Relaxed surfaces of Ni5Al8O24Na5 (Amm2)

Miller indices refer to the conventional cell with roughly a = 21.0 Å, b = 8.4 Å, c = 4.9 Å. A slab's termination, or an adsorbate's site, needn't be the most stable one. Unless it was free, the lattice is the bulk crystal's, which may come from another functional.

A (100) slab (16 Al, 10 Na, 10 Ni and 48 O atoms, net moment 5.7 μB), relaxed in r2SCAN:
84
Lattice="4.8707 0 0 -0.0169 8.446 0 0 0 35.9886" pbc="T T F"
Na 0.07 8.388 7.692
O 0.832 1.377 9.265
O 3.253 2.793 9.28
O 0.812 4.158 9.272
O 3.314 5.594 9.273
O 0.822 7.026 9.283
O 3.305 8.374 9.253
Al 4.068 1.378 10.233
Ni 1.642 2.782 10.212
Ni 4.081 4.179 10.218
Al 1.648 5.593 10.178
Ni 4.077 6.991 10.249
Ni 1.631 8.405 10.246
O 2.428 1.357 11.198
O 0.037 2.791 11.202
O 2.452 4.179 11.18
O 0.011 5.568 11.201
O 2.487 6.972 11.211
O 4.831 8.412 11.238
Na 0.864 1.318 13.026
Na 0.839 4.128 13.022
Na 3.303 5.548 13.023
Na 3.251 8.343 13.028
O 4.086 1.32 14.598
O 1.645 5.544 14.594
O 1.626 2.748 14.686
O 4.09 4.169 14.686
O 4.054 6.971 14.69
O 1.646 8.392 14.69
Al 2.453 1.353 15.635
Al 0.008 2.748 15.602
Al 2.469 4.134 15.64
Al 0.011 5.575 15.633
Al 2.435 6.968 15.602
Al 0.026 8.356 15.643
O 3.334 0.039 16.646
O 0.741 1.349 16.631
O 3.316 2.679 16.621
O 0.889 4.26 16.643
O 3.168 5.57 16.631
O 0.873 6.9 16.622
Ni 4.126 1.427 17.994
Ni 1.682 5.65 17.995
O 3.333 0.037 19.346
O 0.89 4.262 19.343
O 0.741 1.347 19.358
O 3.317 2.677 19.367
O 3.168 5.572 19.358
O 0.872 6.902 19.368
Al 2.47 4.133 20.346
Al 0.025 8.357 20.349
Al 2.455 1.352 20.355
Al 0.008 2.745 20.387
Al 0.01 5.576 20.354
Al 2.435 6.971 20.387
O 1.627 2.748 21.299
O 4.09 4.169 21.298
O 4.053 6.971 21.303
O 1.647 8.392 21.303
O 4.089 1.321 21.394
O 1.643 5.543 21.39
Na 0.876 1.325 22.966
Na 0.824 4.12 22.961
Na 3.291 5.541 22.962
Na 3.266 8.351 22.967
O 2.455 1.345 24.788
O 0.06 2.749 24.778
O 2.404 4.189 24.751
O 4.855 5.58 24.791
O 2.464 7.014 24.787
O 0.008 8.402 24.808
Ni 1.65 2.768 25.74
Ni 4.075 4.182 25.743
Al 4.092 1.37 25.81
Al 1.625 5.601 25.756
Ni 4.069 7.005 25.776
Ni 1.637 8.402 25.77
O 0.887 1.371 26.716
O 3.266 2.803 26.705
O 0.878 4.151 26.736
O 3.259 5.6 26.723
O 0.809 7.016 26.709
O 3.239 8.381 26.717
Na 2.514 4.165 28.297

A (100) slab (8 Al, 5 Na, 5 Ni and 24 O atoms, net moment 2.9 μB), relaxed in r2SCAN with the first 21 atoms held:
42
Lattice="4.8707 0 0 -2.4269 4.223 0 0 0 34.1274" pbc="T T F"
Na 3.282 0.097 13.034
Na -1.551 2.894 13.034
O 1.673 2.89 14.596
O 1.67 0.047 14.684
O -0.792 1.471 14.684
Al 0.05 0.086 15.645
Al 2.464 1.461 15.619
Al 0.039 2.865 15.619
O 0.889 1.537 16.619
O 3.179 2.872 16.634
O 0.905 4.187 16.634
Ni 1.627 2.812 17.994
O 0.889 1.537 19.369
O 3.179 2.872 19.354
O 0.905 4.187 19.354
Al 0.05 0.086 20.343
Al 2.464 1.461 20.37
Al 0.039 2.865 20.37
O 1.67 0.047 21.305
O -0.792 1.471 21.305
O 1.673 2.89 21.393
Na 0.035 0.06 7.762
O 3.263 0.015 9.229
O -1.613 2.837 9.229
O 0.826 1.427 9.262
Ni 1.64 0.023 10.226
Ni -0.797 1.434 10.226
Al 1.636 2.827 10.238
O 0.006 0.01 11.207
O 2.489 1.439 11.206
O 0.008 2.876 11.206
Na 3.288 0.102 23.021
Na -1.55 2.902 23.021
O 0.034 0.059 24.766
O 2.492 1.487 24.759
O 0.047 2.902 24.759
Ni 1.665 0.077 25.73
Ni -0.763 1.482 25.73
Al 1.669 2.884 25.823
O 3.263 0.124 26.67
O 0.833 1.44 26.67
O -1.519 2.891 26.67
